Relaxed point defects in MoIn6O12 (R-3)

Each is one defect in a periodic cell, named by the atoms that it adds and removes. Nearby atoms may have rearranged, and its site needn't be the most stable one. Unless it was free, the lattice is the bulk crystal's, which may come from another functional.

One O vacancy (In24Mo4O47, charge +2), loosely relaxed in r2SCAN:
75
Lattice="-4.754 -8.2342 0 4.754 -8.2342 0 0 -5.4894 11.9341" pbc="T T T"
In -0.829 -13.08 0.191
In 2.143 -10.746 0.221
O 0.865 -9.15 0.498
O 1.143 -12.634 0.591
O -1.916 -11.227 0.558
O 4.054 -9.641 1.037
O -0.765 -15.219 1.111
O 0.964 -6.752 1.906
O 0.618 -4.03 1.931
O -1.685 -5.871 1.98
O -1.234 -9.202 2.241
O 1.953 -10.797 2.422
O -0.881 -12.815 2.454
In 1.381 -12.78 2.824
In -2.163 -11.199 2.759
In 0.814 -8.875 2.755
Mo 0.043 -5.47 3.034
In -1.356 -14.695 3.216
In 3.862 -10.254 3.161
In -2.415 -7.842 3.289
O -3.615 -9.795 3.423
O 0.828 -14.714 3.535
O 2.724 -8.379 3.518
O -1.032 -4.215 3.978
O -0.547 -7.001 4.09
O 1.535 -5.313 4.104
O 0.887 -12.324 4.917
O -1.608 -11.066 4.87
O 0.655 -9.557 4.857
O -1.168 -14.831 5.432
O 3.905 -10.047 5.356
O -2.72 -8.077 5.446
In 0.845 -14.421 5.747
In -3.409 -10.028 5.673
In 2.524 -8.538 5.756
Mo 0 -10.97 5.962
In 3.405 -11.942 6.149
In -2.563 -13.446 6.225
In -0.827 -7.54 6.235
O 2.77 -13.892 6.475
O -3.921 -11.898 6.511
O 1.179 -7.16 6.598
O -0.729 -12.416 7.019
O 1.619 -10.853 7
O -0.836 -9.655 7.07
O 0.997 -17.739 7.801
O -1.567 -16.786 7.886
O 0.665 -15.032 7.858
O -2.854 -13.5 8.444
O 3.61 -12.105 8.41
O -0.831 -7.235 8.493
In 2.476 -13.97 8.64
Mo 0.066 -16.538 8.845
In -3.928 -11.62 8.795
In 1.485 -7.247 8.826
In -0.92 -13.003 9.125
In 2.245 -10.656 9.121
In -1.296 -9.168 9.168
O 1.092 -12.602 9.493
O -2.03 -11.079 9.537
O 0.906 -9.104 9.578
O -1.084 -15.186 9.847
O -0.542 -18.062 9.974
O 1.532 -16.302 10.035
O 3.1 -13.845 10.78
O -3.979 -12.365 11.026
O -3.6 -14.941 11.22
O -0.957 -12.842 11.373
O 2.021 -10.846 11.374
O -1.119 -9.301 11.413
In 1.174 -12.686 11.723
Mo 4.524 -13.736 11.809
In -2.164 -11.211 11.773
In 0.902 -8.941 11.782
In -1.274 -14.842 11.929

One Mo vacancy (In24Mo3O48, charge -6), loosely relaxed in r2SCAN:
75
Lattice="-4.754 -8.2342 0 4.754 -8.2342 0 0 -5.4894 11.9341" pbc="T T T"
In -0.827 -13.207 0.141
In 2.343 -10.585 0.139
In -1.516 -9.15 0.138
O 1.14 -12.484 0.623
O -1.876 -11.212 0.624
O 0.737 -9.241 0.624
O -2.73 -7.681 1.111
O 3.26 -6.759 1.114
O -0.53 -2.035 1.111
O 0.665 -6.904 1.974
O -1.561 -5.365 1.979
O 0.891 -4.206 1.98
O -0.774 -12.757 2.594
O 1.927 -10.762 2.594
O -1.151 -9.421 2.593
In 1.333 -12.707 2.768
In -2.16 -11.269 2.769
In 0.831 -8.964 2.768
Mo 0 -5.491 2.958
In -1.362 -14.69 3.147
In 3.895 -10.304 3.144
In -2.531 -7.945 3.145
O 0.866 -14.642 3.578
O -3.602 -9.897 3.573
O 2.738 -8.4 3.575
O -0.751 -6.916 4.104
O 1.61 -5.436 4.106
O -0.855 -4.127 4.105
O 0.985 -12.262 4.932
O -1.607 -11.195 4.935
O 0.615 -9.483 4.935
O -1.113 -14.841 5.427
O 3.9 -10.014 5.424
O -2.784 -8.089 5.426
In 0.881 -14.408 5.774
In -3.406 -10.031 5.774
In 2.529 -8.504 5.774
Mo 0.001 -10.981 5.965
In -2.527 -13.456 6.155
In 3.408 -11.93 6.156
In -0.879 -7.553 6.155
O 2.786 -13.873 6.503
O -3.899 -11.947 6.504
O 1.114 -7.12 6.502
O -0.613 -12.478 6.995
O 1.608 -10.767 6.995
O -0.983 -9.699 6.997
O 0.857 -17.835 7.824
O -1.609 -16.526 7.823
O 0.752 -15.046 7.825
O -2.737 -13.562 8.354
O 3.604 -12.065 8.357
O -0.864 -7.319 8.352
In 2.532 -14.017 8.784
In -3.893 -11.657 8.785
In 1.364 -7.272 8.783
Mo 0.002 -16.47 8.972
In -0.83 -12.997 9.161
In 2.162 -10.693 9.16
In -1.331 -9.254 9.161
O 1.152 -12.54 9.336
O -1.926 -11.199 9.335
O 0.776 -9.204 9.335
O -0.89 -17.755 9.949
O 1.563 -16.596 9.95
O -0.664 -15.057 9.955
O 0.532 -19.927 10.819
O -3.259 -15.202 10.815
O 2.732 -14.281 10.818
O -0.736 -12.721 11.305
O 1.877 -10.75 11.305
O -1.138 -9.478 11.306
In 1.518 -12.812 11.791
In -2.341 -11.377 11.79
In 0.828 -8.755 11.788

One Mo vacancy (In24Mo3O48, charge -5, atomic moments summing to 0.8 μB), relaxed in r2SCAN:
75
Lattice="-4.754 -8.2342 0 4.754 -8.2342 0 0 -5.4894 11.9341" pbc="T T T"
In -0.809 -13.188 0.12
In -1.488 -9.152 0.147
In 2.345 -10.601 0.157
O 1.145 -12.483 0.621
O -1.889 -11.203 0.6
O 0.752 -9.239 0.609
O -2.763 -7.692 1.098
O 3.291 -6.787 1.089
O -0.525 -2.028 1.109
O 0.707 -6.901 1.97
O -1.562 -5.402 1.971
O 0.884 -4.203 1.98
O -0.792 -12.775 2.546
O 1.927 -10.768 2.582
O -1.153 -9.409 2.552
In 1.332 -12.714 2.767
In -2.162 -11.268 2.766
In 0.836 -8.964 2.769
Mo 0 -5.496 2.964
In 3.897 -10.308 3.145
In -1.361 -14.694 3.158
In -2.538 -7.95 3.155
O 0.859 -14.646 3.568
O -3.598 -9.894 3.567
O 2.747 -8.401 3.565
O -0.747 -6.928 4.092
O 1.611 -5.438 4.104
O -0.855 -4.137 4.098
O 0.979 -12.266 4.927
O -1.603 -11.192 4.927
O 0.618 -9.488 4.929
O -1.114 -14.839 5.428
O 3.9 -10.019 5.42
O -2.785 -8.086 5.427
In 0.879 -14.407 5.776
In -3.407 -10.03 5.773
In 2.531 -8.506 5.77
Mo 0.001 -10.981 5.964
In -2.529 -13.455 6.159
In 3.408 -11.931 6.156
In -0.877 -7.555 6.153
O 2.786 -13.875 6.502
O -3.899 -11.943 6.509
O 1.115 -7.122 6.501
O -0.616 -12.474 7
O 1.604 -10.771 7.003
O -0.979 -9.696 7.002
O 0.856 -17.825 7.832
O -1.61 -16.524 7.825
O 0.749 -15.034 7.838
O -2.745 -13.56 8.364
O 3.599 -12.068 8.362
O -0.857 -7.315 8.361
In 2.539 -14.011 8.774
In -3.896 -11.654 8.784
In 1.363 -7.267 8.771
Mo 0.001 -16.466 8.965
In -0.834 -12.998 9.16
In 2.163 -10.694 9.164
In -1.33 -9.248 9.162
O -1.926 -11.194 9.346
O 1.155 -12.553 9.378
O 0.793 -9.187 9.382
O -0.882 -17.758 9.949
O 1.564 -16.559 9.957
O -0.705 -15.06 9.959
O 0.527 -19.934 10.821
O -3.29 -15.174 10.84
O 2.767 -14.269 10.832
O -0.75 -12.722 11.32
O 1.891 -10.759 11.33
O -1.143 -9.479 11.308
In 1.491 -12.81 11.782
In -2.343 -11.362 11.773
In 0.81 -8.774 11.809

One In vacancy (In23Mo4O48, charge -3), loosely relaxed in r2SCAN:
75
Lattice="-4.754 -8.2342 0 4.754 -8.2342 0 0 -5.4894 11.9341" pbc="T T T"
In 2.215 -10.747 0.202
In -1.345 -9.189 0.218
O 0.883 -9.152 0.547
O 1.199 -12.598 0.552
O -2.104 -11.008 0.604
O -3.132 -8.105 1.047
O -0.615 -1.679 0.984
O -0.892 -15.45 1.184
O 0.642 -4.123 1.926
O 1.073 -6.817 2.023
O -1.588 -5.749 1.976
O 1.957 -10.814 2.498
O -1.103 -9.312 2.476
O -0.913 -12.772 2.677
In 1.182 -12.76 2.66
In -2.19 -11.222 2.694
In 0.886 -8.887 2.791
Mo -0.031 -5.437 3.034
In -1.472 -14.667 3.126
In 3.894 -10.258 3.117
In -2.532 -7.907 3.138
O 0.824 -14.664 3.524
O -3.613 -9.893 3.524
O 2.805 -8.411 3.568
O -0.673 -6.998 4.049
O -0.917 -4.158 4.077
O 1.505 -5.362 4.151
O 0.943 -12.273 4.911
O -1.594 -11.091 4.931
O 0.712 -9.516 4.923
O -1.152 -14.803 5.397
O 3.906 -10.035 5.426
O -2.776 -8.068 5.383
In 0.86 -14.419 5.742
In -3.399 -10.005 5.766
In 2.562 -8.49 5.768
Mo 0.017 -10.979 5.948
In -0.868 -7.546 6.141
In -2.533 -13.433 6.189
In 3.378 -11.922 6.204
O 2.776 -13.877 6.483
O -3.916 -11.915 6.528
O 1.132 -7.125 6.516
O -0.693 -12.41 7.033
O -0.886 -9.629 7.007
O 1.603 -10.846 7.066
O -1.55 -16.521 7.834
O 0.666 -14.968 7.831
O 1.068 -17.755 7.873
O -2.772 -13.561 8.396
O 3.608 -12.12 8.422
O -0.861 -7.284 8.362
In 1.32 -7.262 8.747
In 2.477 -14.07 8.764
In -3.912 -11.61 8.755
Mo -0.027 -16.474 8.992
In -1.374 -9.207 9.106
In -0.876 -13.038 9.153
In 2.201 -10.762 9.267
O 0.859 -9.178 9.405
O 1.112 -12.664 9.502
O -1.989 -11.163 9.47
O -0.601 -17.948 9.826
O 1.64 -16.206 9.96
O -0.902 -15.153 10.017
O -4.034 -12.344 10.831
O 0.895 -6.825 10.822
O 3.151 -13.831 10.869
O -1.12 -9.385 11.298
O -0.873 -12.77 11.396
O 1.858 -10.788 11.35
In -2.243 -11.243 11.742
In 0.875 -8.898 11.72
In 1.36 -12.69 11.802
Mo -0.008 -21.913 11.898

One In vacancy (In23Mo4O48, charge -2, atomic moments summing to 0.8 μB), loosely relaxed in r2SCAN:
75
Lattice="-4.754 -8.2342 0 4.754 -8.2342 0 0 -5.4894 11.9341" pbc="T T T"
In 2.199 -10.778 0.22
In -1.362 -9.225 0.199
O 0.841 -9.225 0.548
O 1.234 -12.64 0.589
O -2.152 -11.056 0.589
O -3.16 -8.106 1.035
O -0.626 -1.685 0.961
O 3.838 -7.189 1.176
O -1.527 -5.858 1.942
O 0.618 -4.138 1.912
O 1.113 -6.839 1.982
O -1.124 -9.334 2.443
O 1.946 -10.813 2.522
O -0.92 -12.776 2.688
In 1.169 -12.754 2.683
In -2.214 -11.238 2.691
In 0.864 -8.884 2.809
Mo -0.054 -5.45 3.02
In 3.886 -10.251 3.105
In -2.514 -7.912 3.148
In -1.472 -14.68 3.155
O 0.857 -14.655 3.539
O -3.618 -9.899 3.511
O 2.8 -8.419 3.575
O -0.625 -7.048 4.043
O 1.519 -5.377 4.12
O -0.948 -4.206 4.057
O 0.944 -12.273 4.942
O -1.591 -11.07 4.918
O 0.688 -9.51 4.922
O -1.136 -14.821 5.41
O 3.92 -10.055 5.399
O -2.776 -8.07 5.404
In 0.868 -14.423 5.783
In -3.421 -9.999 5.755
In 2.562 -8.522 5.772
Mo -0.011 -10.977 5.92
In -0.854 -7.549 6.149
In -2.532 -13.458 6.173
In 3.37 -11.93 6.177
O 2.803 -13.885 6.492
O -3.9 -11.921 6.5
O 1.149 -7.145 6.53
O -0.687 -12.377 7.039
O 1.652 -10.802 7.025
O -0.87 -9.626 7.033
O -1.511 -16.549 7.825
O 1.021 -17.744 7.884
O 0.65 -14.831 7.925
O -2.735 -13.564 8.379
O 3.641 -12.091 8.422
O -0.857 -7.273 8.393
In -3.858 -11.659 8.702
In 1.334 -7.246 8.739
In 2.496 -14.026 8.776
Mo -0.026 -16.511 9.025
In -0.812 -13.059 9.12
In 2.238 -10.67 9.114
In -1.356 -9.212 9.1
O -1.977 -11.178 9.47
O 0.89 -9.154 9.463
O 1.159 -12.523 9.574
O -0.689 -17.899 9.92
O 1.621 -16.254 9.974
O -0.92 -15.153 10.013
O -4.079 -12.29 10.824
O 0.899 -6.754 10.798
O 3.119 -13.84 10.891
O 1.807 -10.769 11.34
O -1.128 -9.399 11.272
O -0.852 -12.799 11.384
In -2.215 -11.263 11.729
In 1.359 -12.781 11.828
In 0.758 -8.728 11.761
Mo -0.002 -21.849 11.893

One interstitial O atom (In24Mo4O49, charge -2), loosely relaxed in r2SCAN:
77
Lattice="-4.754 -8.2342 0 4.754 -8.2342 0 0 -5.4894 11.9341" pbc="T T T"
Mo -0.005 -16.424 0.026
In -0.886 -13.009 0.199
In 2.235 -10.685 0.191
In -1.369 -9.132 0.197
O 1.105 -12.576 0.576
O -1.96 -11.082 0.576
O 0.874 -9.167 0.574
O -3.171 -7.912 1.039
O -0.541 -1.463 1.031
O -1.006 -15.208 1.053
O 0.887 -6.805 1.933
O -1.607 -5.524 1.931
O 0.74 -4.002 1.936
O -0.945 -12.85 2.375
O 2.133 -10.809 2.373
O -1.175 -9.169 2.373
In 1.277 -12.653 2.865
In -2.123 -11.189 2.862
In 0.854 -8.976 2.854
Mo -0.001 -5.446 2.991
In -1.381 -14.708 3.22
In 3.962 -10.252 3.208
In -2.574 -7.861 3.208
O 0.793 -14.609 3.523
O -3.57 -9.782 3.517
O 2.796 -8.424 3.515
O -0.003 -10.946 3.906
O -0.829 -6.779 4.054
O 1.572 -5.501 4.061
O -0.731 -4.065 4.065
O 1.387 -12.406 5.083
O -1.965 -11.396 5.086
O 0.59 -9.009 5.067
O 3.913 -9.974 5.449
O -2.777 -8.045 5.446
O -1.113 -14.801 5.45
Mo 0.002 -10.94 5.74
In 0.91 -14.389 5.834
In -3.434 -9.996 5.844
In 2.536 -8.442 5.832
In -2.526 -13.307 6.138
In 3.312 -11.942 6.144
In -0.775 -7.568 6.132
O 2.882 -13.953 6.625
O -4.044 -11.924 6.632
O 1.182 -6.95 6.627
O -0.512 -12.429 6.906
O 1.574 -10.634 6.907
O -1.014 -9.735 6.907
O -1.583 -16.594 7.944
O 0.652 -14.953 7.939
O 0.975 -17.732 7.957
O -2.693 -13.482 8.438
O 3.549 -12.018 8.443
O -0.832 -7.331 8.434
In 2.565 -14.008 8.769
In -3.924 -11.638 8.776
In 1.35 -7.188 8.774
Mo -0.005 -16.426 9.003
In -0.816 -12.965 9.095
In 2.161 -10.648 9.097
In -1.362 -9.21 9.098
O 1.148 -12.59 9.515
O -1.982 -11.115 9.509
O 0.855 -9.132 9.512
O -0.667 -17.874 10.046
O 1.631 -16.273 10.031
O -0.879 -15.116 10.058
O -3.728 -14.971 10.878
O 3.172 -13.884 10.861
O -4.126 -12.177 10.873
O -0.845 -12.729 11.384
O 1.979 -10.788 11.384
O -1.118 -9.323 11.391
In 1.349 -12.732 11.776
In -2.23 -11.227 11.775
In 0.876 -8.864 11.773

One interstitial O atom (In24Mo4O49, charge -1, atomic moments summing to 0.9 μB), loosely relaxed in r2SCAN:
77
Lattice="-4.754 -8.2342 0 4.754 -8.2342 0 0 -5.4894 11.9341" pbc="T T T"
Mo 0.008 -16.431 0.004
In -0.888 -12.992 0.199
In 2.23 -10.666 0.186
In -1.338 -9.145 0.237
O 1.114 -12.581 0.541
O -1.981 -11.079 0.57
O 0.868 -9.156 0.595
O -0.972 -15.177 1.04
O 4.186 -9.684 1.028
O -3.14 -7.976 1.04
O 0.909 -6.8 1.948
O -1.601 -5.532 1.904
O 0.714 -3.996 1.917
O -0.914 -12.814 2.377
O 2.103 -10.818 2.372
O -1.148 -9.278 2.457
In 1.321 -12.721 2.78
In -2.178 -11.226 2.876
In 0.868 -8.981 2.871
Mo 0.002 -5.445 2.977
In -1.378 -14.694 3.18
In 3.936 -10.256 3.188
In -2.566 -7.901 3.193
O 0.803 -14.634 3.509
O -3.61 -9.783 3.512
O 2.792 -8.41 3.522
O -0.826 -6.779 4.031
O 1.601 -5.438 4.036
O 0.181 -11.143 4.09
O -0.729 -4.069 4.062
O 1.434 -12.437 5.073
O -1.937 -11.263 5.079
O 0.527 -9.014 5.069
O -1.123 -14.767 5.43
O -2.762 -8.052 5.442
O 3.865 -9.97 5.454
In 0.897 -14.451 5.809
In -3.48 -9.977 5.819
In 2.521 -8.397 5.794
Mo 0 -10.922 5.93
In -2.532 -13.288 6.113
In 3.357 -11.934 6.146
In -0.78 -7.548 6.108
O 2.835 -13.92 6.589
O -4.024 -11.911 6.617
O 1.17 -6.928 6.597
O -0.534 -12.42 6.94
O 1.558 -10.675 6.968
O -0.987 -9.715 6.987
O 0.963 -17.724 7.941
O -1.589 -16.576 7.915
O 0.64 -14.944 7.929
O -2.692 -13.481 8.42
O 3.558 -12.021 8.427
O -0.85 -7.308 8.394
In 1.343 -7.185 8.748
In 2.55 -13.994 8.768
In -3.914 -11.632 8.771
Mo -0.019 -16.422 8.987
In -0.831 -12.994 9.149
In -1.37 -9.175 9.139
In 2.186 -10.651 9.155
O 1.139 -12.58 9.51
O -1.974 -11.109 9.502
O 0.858 -9.122 9.497
O -0.678 -17.885 10.029
O 1.613 -16.265 10.025
O -0.898 -15.13 10.065
O 0.968 -6.734 10.845
O 3.153 -13.871 10.868
O -4.105 -12.199 10.864
O -0.834 -12.739 11.402
O 1.973 -10.782 11.395
O -1.124 -9.306 11.382
In -2.217 -11.225 11.744
In 1.364 -12.731 11.781
In 0.869 -8.854 11.759

One interstitial Mo atom (In24Mo5O48, charge +6), loosely relaxed in r2SCAN:
77
Lattice="-4.754 -8.2342 0 4.754 -8.2342 0 0 -5.4894 11.9341" pbc="T T T"
Mo 0 -16.471 0.096
In -0.85 -13.045 0.181
In 2.209 -10.69 0.185
In -1.362 -9.211 0.185
O 1.125 -12.596 0.589
O -1.961 -11.149 0.586
O 0.837 -9.2 0.589
O -0.963 -15.211 1.102
O 4.153 -9.708 1.094
O -3.163 -8.009 1.084
O 0.977 -6.826 1.837
O -1.643 -5.668 1.848
O 0.673 -3.979 1.849
O -0.866 -12.799 2.494
O 2.011 -10.823 2.491
O -1.143 -9.323 2.493
Mo 0.003 -5.494 2.457
In 1.276 -12.703 2.825
In -2.13 -11.224 2.822
In 0.854 -9.018 2.823
In -1.296 -14.712 3.183
In 3.879 -10.229 3.183
In -2.588 -7.992 3.178
O 0.919 -14.623 3.58
O -3.614 -9.949 3.574
O 2.692 -8.362 3.58
O -0.625 -6.85 3.981
O 1.491 -5.357 3.989
O -0.864 -4.27 3.989
O 1.143 -12.22 5.094
O -1.644 -11.347 5.095
O 0.494 -9.378 5.088
Mo -0.004 -5.493 5.193
O -1.101 -14.746 5.378
O 3.808 -10.048 5.379
O -2.714 -8.146 5.38
In 0.97 -14.483 5.756
In -3.521 -10.072 5.753
In 2.544 -8.389 5.757
Mo -0.001 -10.981 6.138
O 0.946 -6.81 6.205
O -1.614 -5.658 6.207
O 0.66 -4.013 6.204
In -2.126 -13.234 6.301
In 3.01 -11.693 6.301
In -0.892 -8.02 6.303
O -0.346 -12.497 7.198
O 1.487 -10.518 7.198
O -1.128 -9.926 7.211
O 0.695 -17.963 7.768
O -1.643 -16.317 7.771
O 0.944 -15.125 7.771
O -2.768 -13.443 8.317
O 3.514 -12.147 8.315
O -0.752 -7.356 8.319
In 1.427 -7.171 8.849
Mo -0.001 -16.465 8.902
In 2.584 -14.125 8.851
In -4.019 -11.641 8.852
In -0.892 -12.972 9.29
In 2.17 -10.753 9.291
In -1.285 -9.215 9.299
O 1.161 -12.688 9.521
O -2.063 -11.134 9.53
O 0.895 -9.121 9.53
O -0.718 -17.886 9.91
O 1.588 -16.383 9.916
O -0.863 -15.139 9.918
O 0.482 -20.404 10.906
O -3.66 -14.926 10.905
O 3.164 -14.07 10.906
O -0.875 -12.771 11.44
O 1.992 -10.852 11.444
O -1.112 -9.328 11.452
In 1.41 -12.86 11.657
In -2.334 -11.273 11.668
In 0.919 -8.823 11.664

One interstitial Mo atom (In24Mo5O48, charge +5, atomic moments summing to 0.9 μB), loosely relaxed in r2SCAN:
77
Lattice="-4.754 -8.2342 0 4.754 -8.2342 0 0 -5.4894 11.9341" pbc="T T T"
Mo -0.001 -16.471 0.091
In -0.846 -13.046 0.182
In 2.207 -10.686 0.184
In -1.366 -9.215 0.183
O 1.129 -12.593 0.583
O -1.96 -11.155 0.58
O 0.83 -9.198 0.581
O -0.951 -15.202 1.104
O 4.138 -9.7 1.096
O -3.165 -8.026 1.087
O 0.963 -6.827 1.841
O -1.64 -5.66 1.853
O 0.679 -3.991 1.855
O -0.846 -12.795 2.486
O 1.997 -10.807 2.481
O -1.151 -9.342 2.482
Mo 0 -5.495 2.524
In 1.298 -12.702 2.825
In -2.14 -11.242 2.82
In 0.842 -8.997 2.818
In -1.275 -14.706 3.194
In 3.863 -10.217 3.194
In -2.592 -8.012 3.189
O 0.931 -14.626 3.577
O -3.623 -9.958 3.569
O 2.688 -8.35 3.576
O -0.646 -6.945 4.005
O 1.581 -5.337 4.014
O -0.933 -4.204 4.014
O 1.123 -12.218 5.076
O -1.632 -11.329 5.077
O 0.503 -9.4 5.067
Mo -0.002 -5.493 5.101
O -1.075 -14.755 5.395
O 3.804 -10.02 5.395
O -2.736 -8.164 5.396
In 0.988 -14.476 5.764
In -3.525 -10.09 5.76
In 2.532 -8.375 5.764
Mo 0 -10.978 6.116
O 3.117 -13.899 6.205
O -4.084 -12.221 6.203
O 0.964 -6.83 6.207
In -2.16 -13.249 6.286
In 3.042 -11.715 6.283
In -0.89 -7.979 6.287
O -0.38 -12.493 7.183
O 1.502 -10.549 7.185
O -1.108 -9.896 7.196
O 0.706 -17.954 7.788
O -1.641 -16.333 7.791
O 0.933 -15.119 7.791
O -2.767 -13.454 8.331
O 3.523 -12.14 8.326
O -0.762 -7.351 8.333
In 2.589 -14.106 8.837
In -4.005 -11.655 8.838
In 1.41 -7.176 8.836
Mo 0 -16.467 8.906
In -0.889 -12.978 9.276
In 2.175 -10.748 9.277
In -1.291 -9.213 9.285
O 1.159 -12.682 9.521
O -2.057 -11.133 9.529
O 0.893 -9.126 9.53
O -0.718 -17.887 9.925
O 1.587 -16.385 9.931
O -0.864 -15.138 9.931
O 0.502 -20.413 10.905
O -3.677 -14.939 10.905
O 3.161 -14.05 10.905
O -0.879 -12.775 11.433
O 1.997 -10.851 11.437
O -1.115 -9.324 11.446
In 1.395 -12.848 11.667
In -2.317 -11.266 11.677
In 0.915 -8.844 11.675

One interstitial In atom (In25Mo4O48, charge +3), loosely relaxed in r2SCAN:
77
Lattice="-4.754 -8.2342 0 4.754 -8.2342 0 0 -5.4894 11.9341" pbc="T T T"
Mo -0.003 -16.47 0.033
In -0.854 -13.027 0.207
In 2.197 -10.7 0.211
In -1.352 -9.216 0.207
O 1.146 -12.623 0.583
O -1.997 -11.154 0.586
O 0.848 -9.165 0.586
O -0.927 -15.175 1.075
O 4.099 -9.696 1.067
O -3.155 -8.065 1.062
O 0.992 -6.773 1.813
O -1.62 -5.708 1.82
O 0.619 -3.988 1.826
O -0.808 -12.777 2.467
O 1.957 -10.785 2.467
O -1.153 -9.387 2.47
Mo -0.009 -5.494 2.555
In 1.358 -12.719 2.841
In -2.194 -11.298 2.838
In 0.822 -8.927 2.833
In -1.323 -14.678 3.187
In 3.859 -10.272 3.182
In -2.545 -7.991 3.181
O 0.918 -14.642 3.574
O -3.63 -9.942 3.568
O 2.705 -8.356 3.573
O -0.589 -6.999 3.934
O 1.616 -5.249 3.944
O -1.005 -4.22 3.943
O 1.063 -12.217 5.029
O -1.594 -11.281 5.024
O 0.531 -9.453 5.017
In 0.012 -5.492 5.342
O -1.075 -14.774 5.412
O 3.812 -10.021 5.406
O -2.744 -8.158 5.408
In 0.967 -14.478 5.779
In -3.527 -10.068 5.775
In 2.548 -8.395 5.782
Mo -0.004 -10.967 6.057
In -2.146 -13.228 6.242
In 3.014 -11.728 6.232
In -0.884 -7.98 6.255
O 2.913 -13.855 6.426
O -3.927 -12.061 6.429
O 1.024 -7.044 6.43
O -0.371 -12.502 7.152
O 1.512 -10.539 7.151
O -1.118 -9.89 7.164
O 0.771 -17.88 7.844
O -1.607 -16.427 7.848
O 0.842 -15.097 7.847
O -2.709 -13.517 8.339
O 3.547 -12.062 8.333
O -0.84 -7.367 8.351
In 2.584 -14.043 8.749
In -3.949 -11.684 8.744
In 1.365 -7.212 8.753
Mo 0.001 -16.468 8.946
In -0.862 -13.019 9.254
In 2.201 -10.705 9.253
In -1.339 -9.212 9.267
O 1.166 -12.646 9.497
O -2.032 -11.155 9.498
O 0.862 -9.138 9.503
O -0.715 -17.888 9.995
O 1.587 -16.382 10.002
O -0.866 -15.14 9.999
O 3.172 -13.964 10.855
O -4.179 -12.237 10.851
O 1 -6.742 10.858
O -0.86 -12.775 11.42
O 1.988 -10.832 11.424
O -1.125 -9.344 11.432
In 1.403 -12.828 11.645
In -2.308 -11.281 11.648
In 0.895 -8.844 11.653

One interstitial In atom (In25Mo4O48, charge +1), loosely relaxed in r2SCAN:
77
Lattice="-4.754 -8.2342 0 4.754 -8.2342 0 0 -5.4894 11.9341" pbc="T T T"
Mo 0.003 -16.471 0.045
In -0.848 -13.016 0.204
In 2.194 -10.694 0.214
In -1.345 -9.223 0.209
O 1.149 -12.611 0.577
O -1.986 -11.159 0.567
O 0.833 -9.175 0.576
O -0.916 -15.162 1.062
O 4.089 -9.7 1.064
O -3.147 -8.086 1.06
O 1.049 -6.797 1.806
O -1.648 -5.741 1.812
O 0.623 -3.94 1.821
O -0.787 -12.766 2.451
O 1.934 -10.761 2.462
O -1.159 -9.415 2.465
Mo -0.001 -5.496 2.516
In -2.211 -11.322 2.847
In 1.392 -12.717 2.855
In 0.803 -8.901 2.865
In -1.323 -14.671 3.185
In 3.855 -10.272 3.194
In -2.541 -7.992 3.191
O 0.901 -14.648 3.556
O -3.628 -9.933 3.576
O 2.721 -8.361 3.566
O -0.577 -7.06 3.923
O 1.667 -5.209 3.933
O -1.074 -4.182 3.932
O 1.058 -12.256 5.026
O -1.605 -11.27 5.029
O 0.558 -9.407 5.059
In 0.001 -5.478 5.261
O -1.081 -14.799 5.415
O 3.833 -10.006 5.432
O -2.767 -8.124 5.414
In 0.957 -14.448 5.78
In -3.483 -10.061 5.791
In 2.525 -8.402 5.779
Mo -0.016 -10.992 6.07
In -2.165 -13.254 6.248
In 3.01 -11.729 6.216
In -0.862 -7.975 6.231
O 2.938 -13.863 6.424
O -3.936 -12.066 6.42
O 1.045 -6.973 6.426
O -1.198 -9.853 7.149
O -0.376 -12.574 7.161
O 1.506 -10.562 7.169
O 0.754 -17.892 7.861
O -1.626 -16.426 7.862
O 0.863 -15.113 7.865
O 3.552 -12.065 8.337
O -2.721 -13.512 8.365
O -0.827 -7.354 8.36
In 2.602 -14.03 8.747
In -3.946 -11.694 8.748
In 1.355 -7.209 8.757
Mo 0.004 -16.467 8.937
In -1.344 -9.213 9.244
In -0.858 -13.021 9.252
In 2.206 -10.7 9.253
O 1.173 -12.646 9.503
O -2.027 -11.157 9.501
O 0.853 -9.144 9.503
O -0.73 -17.894 10
O 1.581 -16.414 10.016
O -0.86 -15.13 10.002
O 3.157 -13.974 10.857
O -4.164 -12.232 10.852
O 1.005 -6.757 10.858
O -0.858 -12.775 11.416
O 1.989 -10.83 11.42
O -1.13 -9.34 11.419
In 1.406 -12.829 11.659
In -2.299 -11.273 11.657
In 0.891 -8.851 11.662
